Relaxed structures from a DFT study of Rh on W's site at the 1/2⟨111⟩ screw dislocation in W (Im-3m)

They can include metastable forms and reference structures, such as a clean host or a free molecule. Learned potentials proposed many of the starting structures, and made any amorphous part.

The defect in the dipole's cell (RhW692), relaxed in PBEsol with the first 510 atoms held:
693
Lattice="27.0911 -24.573 1.3645 27.0911 24.573 -1.3645 0 0 8.1959" pbc="T T T"
W 27.739 21.22 -1.048
W 14.846 12.286 -0.56
W 38.057 12.286 -0.622
W 18.725 10.058 -0.394
W 34.188 10.056 -0.444
W 18.725 14.513 -0.394
W 34.188 14.516 -0.444
W 18.73 5.598 -0.292
W 22.596 7.825 -0.271
W 30.321 7.82 -0.297
W 26.46 10.053 -0.285
W 22.595 12.285 -0.315
W 30.324 12.285 -0.341
W 26.46 14.517 -0.285
W 22.596 16.746 -0.27
W 30.321 16.75 -0.297
W 30.312 3.35 -0.165
W 26.457 5.587 -0.202
W 26.457 18.983 -0.201
W 30.312 21.222 -0.164
W 18.73 1.13 -0.056
W 9.648 3.382 -0.082
W 22.593 3.359 -0.137
W 26.447 1.117 -0.048
W 26.448 23.455 -0.047
W 9.663 7.834 0.073
W 18.719 -3.354 0.215
W 14.889 -1.138 0.218
W 13.558 5.616 0.33
W 13.552 10.061 0.293
W 4.501 -1.111 0.377
W 36.767 14.515 0.355
W 14.84 -5.6 0.491
W 8.349 1.134 0.536
W 17.436 7.83 0.506
W 32.897 7.823 0.546
W 17.432 12.285 0.46
W 32.9 12.285 0.502
W 32.897 16.749 0.546
W 38.052 -10.062 0.614
W 4.494 3.365 0.618
W 21.306 10.056 0.584
W 29.036 10.053 0.603
W 25.172 12.285 0.616
W 21.306 14.514 0.584
W 29.035 14.518 0.603
W 13.577 1.143 0.677
W 17.444 3.369 0.681
W 21.307 5.595 0.679
W 29.031 5.586 0.688
W 25.172 7.822 0.658
W 25.172 16.748 0.659
W 29.031 18.985 0.689
W 10.966 -7.831 0.756
W 10.956 -3.378 0.835
W 25.167 3.355 0.781
W 25.166 21.217 0.783
W 21.302 1.125 0.865
W 29.02 1.113 0.852
W 8.365 5.604 0.854
W 7.092 -5.594 1.009
W 29.011 -3.359 1.044
W 17.446 -1.116 1.026
W 25.157 -1.118 0.955
W 25.147 -18.984 1.107
W 25.147 -5.588 1.108
W 21.292 -3.351 1.072
W 12.257 3.415 1.137
W 12.257 7.837 1.137
W 32.874 -18.973 1.198
W 29.008 -16.746 1.177
W 25.144 -14.517 1.191
W 21.28 -12.286 1.248
W 29.009 -12.286 1.222
W 25.144 -10.054 1.192
W 21.283 -7.821 1.204
W 29.009 -7.825 1.177
W 32.874 -5.599 1.199
W 7.067 -1.116 1.246
W 32.879 -14.514 1.3
W 32.879 -10.059 1.301
W 17.422 -5.593 1.263
W 16.141 10.059 1.327
W 35.477 12.286 1.317
W 16.141 14.512 1.328
W 17.416 -10.056 1.35
W 13.556 -3.378 1.437
W 3.211 1.126 1.408
W 16.149 5.603 1.419
W 35.476 16.746 1.351
W 13.547 -12.287 1.528
W 36.758 -12.287 1.467
W 13.547 -7.831 1.515
W 20.017 7.828 1.501
W 23.884 10.054 1.53
W 31.611 10.053 1.461
W 20.015 12.285 1.454
W 27.748 12.285 1.518
W 23.884 14.516 1.531
W 31.611 14.518 1.461
W 10.935 1.141 1.594
W 7.069 3.37 1.591
W 23.882 5.591 1.617
W 31.605 5.588 1.551
W 27.747 7.82 1.56
W 27.747 16.75 1.561
W 23.882 18.98 1.618
W 31.605 18.983 1.552
W 40.643 -10.062 1.658
W 16.163 1.133 1.737
W 20.019 3.365 1.655
W 27.739 3.351 1.683
W 27.739 21.22 1.684
W 9.673 -5.6 1.781
W 23.876 1.121 1.778
W 27.728 -23.452 1.859
W 20.012 -1.111 1.896
W 27.729 -1.121 1.861
W 10.956 5.617 1.943
W 27.721 -18.98 2.021
W 27.722 -5.591 2.021
W 23.865 -3.352 1.955
W 31.585 -3.365 1.984
W 23.857 -16.751 2.078
W 31.587 -16.744 2.137
W 27.72 -14.516 2.108
W 23.856 -12.286 2.12
W 27.72 -10.055 2.108
W 23.857 -7.821 2.079
W 31.587 -7.828 2.138
W 19.999 -5.588 2.088
W 5.793 -3.355 2.058
W 16.145 -3.365 2.138
W 9.624 -1.138 2.056
W 38.057 12.286 2.11
W 31.589 -12.286 2.185
W 19.993 -10.054 2.177
W 1.929 -1.114 2.218
W 14.85 7.834 2.201
W 14.846 12.286 2.172
W 35.463 -14.513 2.311
W 16.127 -12.286 2.321
W 35.463 -10.06 2.311
W 16.128 -7.826 2.288
W 5.783 1.13 2.329
W 18.725 10.058 2.338
W 34.188 10.056 2.288
W 18.725 14.513 2.338
W 34.188 14.516 2.288
W 14.865 3.382 2.354
W 18.73 5.598 2.44
W 30.321 7.82 2.435
W 26.46 10.053 2.447
W 22.595 12.285 2.417
W 30.324 12.285 2.391
W 26.46 14.517 2.447
W 30.321 16.75 2.435
W 39.348 -12.287 2.501
W 12.256 -10.059 2.502
W 12.257 -5.603 2.502
W 12.258 -1.144 2.499
W 26.457 5.587 2.53
W 22.596 7.825 2.461
W 22.596 16.746 2.462
W 26.457 18.983 2.531
W 9.648 3.382 2.65
W 22.593 3.359 2.595
W 30.312 3.35 2.567
W 30.312 21.222 2.568
W 18.73 1.13 2.676
W 26.447 1.117 2.684
W 26.448 23.455 2.685
W 22.584 -1.114 2.787
W 30.302 -1.126 2.774
W 9.663 7.834 2.805
W 26.437 -21.217 2.856
W 8.368 -3.366 2.867
W 18.719 -3.354 2.947
W 26.438 -3.355 2.857
W 30.297 -18.976 2.959
W 26.432 -16.749 2.979
W 22.568 -14.518 3.035
W 26.432 -12.285 3.023
W 22.568 -10.053 3.035
W 26.432 -7.823 2.98
W 22.573 -5.587 2.95
W 30.297 -5.596 2.959
W 14.889 -1.138 2.95
W 13.552 10.061 3.025
W 34.168 -16.743 3.132
W 30.298 -14.515 3.054
W 18.704 -12.286 3.137
W 30.298 -10.057 3.055
W 18.707 -7.823 3.093
W 34.168 -7.831 3.133
W 4.501 -1.111 3.109
W 13.558 5.616 3.062
W 36.767 14.515 3.087
W 34.172 -12.286 3.178
W 14.84 -5.6 3.223
W 17.436 7.83 3.238
W 17.432 12.285 3.192
W 32.9 12.285 3.234
W 38.052 -14.512 3.345
W 14.837 -10.058 3.283
W 38.052 -10.062 3.346
W 8.349 1.134 3.268
W 32.897 7.823 3.278
W 21.306 10.056 3.316
W 29.036 10.053 3.335
W 25.172 12.285 3.348
W 21.306 14.514 3.316
W 29.035 14.518 3.335
W 32.897 16.749 3.278
W 13.577 1.143 3.409
W 4.494 3.365 3.35
W 17.444 3.369 3.413
W 21.307 5.595 3.411
W 29.031 5.586 3.42
W 25.172 7.822 3.39
W 25.172 16.748 3.391
W 29.031 18.985 3.421
W 10.966 -7.831 3.488
W 25.167 3.355 3.513
W 25.166 21.217 3.515
W 10.956 -3.378 3.567
W 21.302 1.125 3.597
W 29.02 1.113 3.584
W 8.365 5.604 3.586
W 7.092 -5.594 3.741
W 25.157 -1.118 3.687
W 29.011 -21.213 3.774
W 25.147 -18.984 3.839
W 25.147 -5.588 3.84
W 21.292 -3.351 3.804
W 29.011 -3.359 3.776
W 17.446 -1.116 3.758
W 32.874 -18.973 3.93
W 29.008 -16.746 3.909
W 25.144 -14.517 3.923
W 25.144 -10.054 3.924
W 21.283 -7.821 3.936
W 29.009 -7.825 3.909
W 32.874 -5.599 3.931
W 12.257 3.415 3.869
W 12.257 7.837 3.869
W 32.879 -14.514 4.032
W 21.28 -12.286 3.98
W 29.009 -12.286 3.954
W 32.879 -10.059 4.033
W 17.422 -5.593 3.995
W 7.067 -1.116 3.978
W 35.477 12.286 4.049
W 17.416 -10.056 4.082
W 3.211 1.126 4.14
W 16.141 10.059 4.059
W 16.141 14.512 4.06
W 35.476 16.746 4.083
W 36.758 -12.287 4.199
W 13.547 -7.831 4.247
W 13.556 -3.378 4.169
W 16.149 5.603 4.151
W 20.017 7.828 4.233
W 31.611 10.053 4.193
W 20.015 12.285 4.186
W 31.611 14.518 4.193
W 13.547 -12.287 4.26
W 10.935 1.141 4.326
W 7.069 3.37 4.323
W 23.882 5.591 4.349
W 31.605 5.588 4.283
W 27.747 7.82 4.292
W 23.884 10.054 4.262
W 27.748 12.285 4.25
W 23.884 14.516 4.263
W 27.747 16.75 4.293
W 31.605 18.983 4.283
W 40.643 -10.062 4.39
W 20.019 3.365 4.387
W 27.739 3.351 4.415
W 23.882 18.98 4.35
W 27.739 21.22 4.416
W 9.673 -5.6 4.513
W 16.163 1.133 4.469
W 23.876 1.121 4.51
W 27.728 -23.452 4.591
W 20.012 -1.111 4.628
W 27.729 -1.121 4.593
W 23.865 -3.352 4.687
W 31.585 -3.365 4.716
W 10.956 5.617 4.675
W 27.721 -18.98 4.753
W 23.857 -16.751 4.81
W 27.72 -14.516 4.84
W 27.72 -10.055 4.84
W 23.857 -7.821 4.811
W 19.999 -5.588 4.82
W 27.722 -5.591 4.753
W 5.793 -3.355 4.79
W 9.624 -1.138 4.788
W 38.057 12.286 4.842
W 31.587 -16.744 4.869
W 23.856 -12.286 4.852
W 31.589 -12.286 4.917
W 19.993 -10.054 4.909
W 31.587 -7.828 4.87
W 16.145 -3.365 4.87
W 14.85 7.834 4.933
W 14.846 12.286 4.904
W 35.463 -14.513 5.043
W 35.463 -10.06 5.043
W 16.128 -7.827 5.02
W 1.929 -1.114 4.95
W 34.188 10.056 5.02
W 34.188 14.516 5.02
W 16.127 -12.286 5.053
W 5.783 1.13 5.061
W 14.865 3.382 5.086
W 18.725 10.058 5.07
W 22.595 12.285 5.149
W 30.324 12.285 5.123
W 18.725 14.513 5.07
W 39.348 -12.287 5.233
W 12.256 -10.059 5.234
W 12.257 -5.603 5.234
W 12.258 -1.144 5.231
W 18.73 5.598 5.172
W 22.596 7.825 5.193
W 30.321 7.82 5.167
W 26.46 10.053 5.179
W 26.46 14.517 5.179
W 22.596 16.746 5.194
W 30.321 16.75 5.167
W 22.593 3.359 5.327
W 30.312 3.35 5.299
W 26.457 5.587 5.262
W 26.457 18.983 5.263
W 30.312 21.222 5.3
W 18.73 1.13 5.408
W 26.447 1.117 5.416
W 9.648 3.382 5.382
W 26.448 23.455 5.417
W 22.584 -1.114 5.519
W 30.302 -1.126 5.506
W 9.663 7.834 5.537
W 26.437 -21.217 5.588
W 8.368 -3.366 5.599
W 26.438 -3.355 5.589
W 30.297 -18.976 5.691
W 26.432 -16.749 5.711
W 26.432 -7.823 5.712
W 22.573 -5.587 5.682
W 30.297 -5.596 5.691
W 18.719 -3.354 5.679
W 14.889 -1.138 5.682
W 22.568 -14.518 5.767
W 30.298 -14.515 5.786
W 26.432 -12.285 5.755
W 22.568 -10.053 5.767
W 30.298 -10.057 5.786
W 18.707 -7.823 5.825
W 4.501 -1.111 5.841
W 13.558 5.616 5.794
W 13.552 10.061 5.757
W 36.767 14.515 5.819
W 34.168 -16.743 5.864
W 18.704 -12.286 5.869
W 34.172 -12.286 5.91
W 34.168 -7.831 5.865
W 17.432 12.285 5.924
W 14.837 -10.058 6.015
W 14.84 -5.6 5.955
W 8.349 1.134 6
W 17.436 7.83 5.97
W 32.897 7.823 6.01
W 21.306 10.056 6.048
W 32.9 12.285 5.966
W 21.306 14.514 6.048
W 32.897 16.749 6.01
W 38.052 -14.512 6.077
W 38.052 -10.062 6.078
W 13.577 1.143 6.141
W 4.494 3.365 6.082
W 17.444 3.369 6.145
W 21.307 5.595 6.143
W 25.172 7.822 6.122
W 29.036 10.053 6.067
W 25.172 12.285 6.08
W 29.035 14.518 6.067
W 25.172 16.748 6.123
W 10.966 -7.831 6.22
W 25.167 3.355 6.245
W 29.031 5.586 6.152
W 29.031 18.985 6.153
W 25.166 21.217 6.247
W 10.956 -3.378 6.299
W 21.302 1.125 6.329
W 29.02 1.113 6.316
W 8.365 5.604 6.318
W 25.157 -1.118 6.419
W 29.011 -21.213 6.506
W 7.092 -5.594 6.473
W 21.292 -3.351 6.536
W 29.011 -3.359 6.508
W 17.446 -1.116 6.49
W 25.147 -18.984 6.571
W 29.008 -16.746 6.641
W 29.009 -7.825 6.641
W 25.147 -5.588 6.572
W 12.257 3.415 6.601
W 12.257 7.837 6.601
W 32.874 -18.973 6.662
W 25.144 -14.517 6.655
W 21.28 -12.286 6.712
W 29.009 -12.286 6.686
W 25.144 -10.054 6.655
W 21.283 -7.821 6.668
W 17.422 -5.593 6.727
W 32.874 -5.599 6.663
W 7.067 -1.116 6.71
W 32.879 -14.514 6.764
W 17.416 -10.056 6.814
W 32.879 -10.059 6.765
W 16.141 10.059 6.791
W 35.477 12.286 6.781
W 16.141 14.512 6.792
W 35.476 16.746 6.815
W 36.758 -12.287 6.931
W 13.556 -3.378 6.901
W 3.211 1.126 6.872
W 16.149 5.603 6.883
W 31.611 10.053 6.925
W 20.015 12.285 6.918
W 31.611 14.518 6.926
W 13.547 -12.287 6.992
W 13.547 -7.831 6.979
W 31.605 5.588 7.015
W 20.017 7.828 6.965
W 27.747 7.82 7.024
W 23.884 10.054 6.994
W 27.748 12.285 6.982
W 23.884 14.516 6.995
W 27.747 16.75 7.025
W 31.605 18.983 7.016
W 40.643 -10.062 7.122
W 10.935 1.141 7.058
W 7.069 3.37 7.055
W 20.019 3.365 7.119
W 27.739 3.351 7.147
W 23.882 5.591 7.081
W 23.882 18.98 7.082
W 9.673 -5.6 7.245
W 16.163 1.133 7.201
W 23.876 1.121 7.242
W 27.728 -23.452 7.323
W 27.729 -1.121 7.325
W 23.865 -3.352 7.419
W 31.585 -3.365 7.448
W 20.012 -1.111 7.36
W 10.956 5.617 7.407
W 27.721 -18.98 7.485
W 23.857 -16.751 7.542
W 23.857 -7.821 7.543
W 27.722 -5.591 7.485
W 5.793 -3.355 7.522
W 9.624 -1.138 7.52
W 31.587 -16.744 7.601
W 27.72 -14.516 7.572
W 23.856 -12.286 7.584
W 31.589 -12.286 7.649
W 19.993 -10.054 7.641
W 27.72 -10.055 7.572
W 31.587 -7.828 7.602
W 19.999 -5.588 7.552
W 16.145 -3.365 7.602
W 1.929 -1.114 7.682
W 14.85 7.834 7.665
W 35.463 -14.513 7.775
W 16.127 -12.286 7.785
W 35.463 -10.06 7.775
W 16.128 -7.827 7.752
W 5.783 1.13 7.793
W 14.865 3.382 7.819
W 39.348 -12.287 7.966
W 12.256 -10.059 7.966
W 12.257 -5.603 7.966
W 12.258 -1.144 7.963
W 30.302 -1.126 8.238
W 26.437 -21.217 8.32
W 8.368 -3.366 8.331
W 26.438 -3.355 8.321
W 22.584 -1.114 8.251
W 30.297 -18.976 8.423
W 26.432 -16.749 8.443
W 26.432 -7.823 8.444
W 22.573 -5.587 8.414
W 30.297 -5.596 8.423
W 22.568 -14.518 8.499
W 30.298 -14.515 8.518
W 26.432 -12.285 8.487
W 22.568 -10.053 8.499
W 30.298 -10.057 8.519
W 34.168 -16.743 8.596
W 18.704 -12.286 8.601
W 34.172 -12.286 8.642
W 18.707 -7.823 8.557
W 34.168 -7.831 8.597
W 14.837 -10.058 8.748
W 38.052 -14.512 8.809
W 29.011 -21.213 9.238
W 34.182 5.585 -0.305
W 44.522 5.602 -0.094
W 34.165 1.103 -0.034
W 43.219 -1.101 0.117
W 34.16 -3.37 0.235
W 47.101 -3.361 0.223
W 40.639 7.822 0.199
W 38.028 -1.147 0.265
W 40.644 3.345 0.272
W 50.966 -1.124 0.395
W 36.768 10.053 0.376
W 38.04 -5.608 0.513
W 47.117 1.111 0.493
W 36.76 5.587 0.523
W 32.886 3.347 0.738
W 47.094 5.593 0.72
W 21.303 18.979 0.651
W 41.936 -7.834 0.788
W 41.931 -3.388 0.762
W 43.263 3.379 0.758
W 36.737 1.096 0.904
W 43.217 7.826 0.948
W 45.811 -5.593 1.006
W 32.874 -1.132 0.995
W 21.285 -16.749 1.203
W 49.68 -3.361 1.203
W 45.809 -1.128 1.214
W 39.347 10.055 1.162
W 36.735 -3.38 1.254
W 39.343 5.598 1.26
W 17.414 -14.517 1.359
W 36.753 -7.835 1.419
W 40.606 -1.2 1.445
W 41.985 1.123 1.438
W 49.674 1.11 1.399
W 35.476 7.821 1.391
W 20.014 16.747 1.48
W 40.634 -5.611 1.591
W 35.454 3.345 1.622
W 45.822 3.361 1.564
W 44.524 -7.829 1.831
W 31.593 1.109 1.77
W 23.868 -21.222 1.947
W 44.518 -3.362 1.906
W 39.31 1.081 1.894
W 41.931 5.597 1.913
W 41.926 10.057 1.936
W 35.447 -1.14 1.969
W 19.993 -14.517 2.18
W 35.455 -5.604 2.203
W 48.39 -1.13 2.189
W 38.057 7.821 2.186
W 39.317 -3.398 2.334
W 44.533 1.117 2.321
W 52.248 1.115 2.313
W 48.388 3.349 2.421
W 38.018 3.359 2.445
W 34.181 5.586 2.427
W 39.343 -7.836 2.464
W 44.513 5.592 2.636
W 43.229 -5.606 2.681
W 34.164 1.104 2.697
W 22.576 -18.986 2.945
W 43.225 -1.151 2.856
W 40.637 7.824 2.935
W 34.159 -3.371 2.968
W 47.102 -3.363 2.954
W 38.002 -1.162 3
W 40.626 3.365 2.989
W 18.708 -16.746 3.099
W 50.963 -1.125 3.127
W 36.768 10.052 3.108
W 38.039 -5.61 3.247
W 47.096 1.11 3.223
W 36.756 5.591 3.255
W 21.303 18.978 3.383
W 41.935 -7.834 3.52
W 41.925 -3.395 3.494
W 32.885 3.347 3.471
W 43.244 3.359 3.501
W 47.093 5.592 3.451
W 36.724 1.097 3.637
W 45.812 -5.594 3.739
W 32.874 -1.132 3.727
W 43.216 7.827 3.678
W 21.284 -16.749 3.936
W 49.681 -3.362 3.936
W 39.347 10.055 3.895
W 36.737 -3.379 3.99
W 45.803 -1.129 3.951
W 39.346 5.589 3.998
W 17.413 -14.517 4.091
W 49.675 1.11 4.13
W 35.476 7.822 4.124
W 36.753 -7.835 4.151
W 40.585 -1.199 4.169
W 41.928 1.128 4.184
W 20.014 16.747 4.212
W 40.631 -5.614 4.323
W 45.82 3.356 4.29
W 35.457 3.347 4.354
W 31.593 1.109 4.502
W 44.523 -7.83 4.563
W 44.524 -3.372 4.643
W 39.252 1.088 4.62
W 41.928 5.591 4.647
W 23.866 -21.223 4.678
W 35.443 -1.141 4.705
W 41.926 10.056 4.669
W 19.992 -14.517 4.912
W 35.454 -5.605 4.936
W 48.386 -1.129 4.918
W 38.059 7.818 4.919
W 52.248 1.116 5.045
W 39.322 -3.393 5.072
W 44.531 1.122 5.068
W 39.343 -7.836 5.197
W 48.387 3.349 5.151
W 38.027 3.364 5.178
W 34.181 5.586 5.16
W 43.227 -5.601 5.415
W 34.166 1.103 5.431
W 44.522 5.603 5.363
W 43.2 -1.125 5.564
W 22.575 -18.985 5.678
W 34.16 -3.37 5.7
W 47.1 -3.36 5.689
W 38.022 -1.155 5.746
W 40.667 3.313 5.73
W 40.637 7.823 5.666
W 18.706 -16.747 5.83
W 36.768 10.054 5.84
W 50.964 -1.124 5.859
W 38.039 -5.609 5.98
W 47.105 1.112 5.95
W 36.76 5.589 5.991
W 21.303 18.979 6.114
W 41.921 -3.386 6.225
W 32.887 3.347 6.202
W 43.281 3.391 6.224
W 47.095 5.593 6.182
W 41.935 -7.833 6.252
W 36.733 1.095 6.374
W 43.217 7.826 6.41
W 45.813 -5.596 6.471
W 32.873 -1.132 6.459
W 39.347 10.054 6.627
W 21.285 -16.748 6.666
W 36.739 -3.375 6.72
W 49.68 -3.361 6.667
W 45.807 -1.121 6.681
W 39.356 5.574 6.725
W 17.414 -14.515 6.823
W 36.753 -7.835 6.884
W 40.632 -1.146 6.879
W 49.677 1.111 6.862
Rh 42.088 1.153 6.918
W 35.477 7.821 6.855
W 20.015 16.746 6.944
W 45.828 3.365 7.024
W 40.633 -5.608 7.056
W 35.461 3.345 7.084
W 31.593 1.11 7.234
W 44.522 -7.829 7.295
W 23.867 -21.222 7.411
W 44.511 -3.349 7.372
W 35.449 -1.14 7.436
W 39.362 1.089 7.378
W 41.938 5.593 7.374
W 41.926 10.056 7.401
W 19.992 -14.518 7.644
W 38.057 7.821 7.649
W 35.453 -5.605 7.668
W 48.388 -1.128 7.651
W 39.325 -3.385 7.802
W 44.577 1.145 7.8
W 52.246 1.116 7.777
W 39.343 -7.835 7.929
W 38.027 3.347 7.912
W 48.389 3.351 7.884
W 43.229 -5.601 8.144
W 22.576 -18.985 8.41
W 18.707 -16.746 8.562
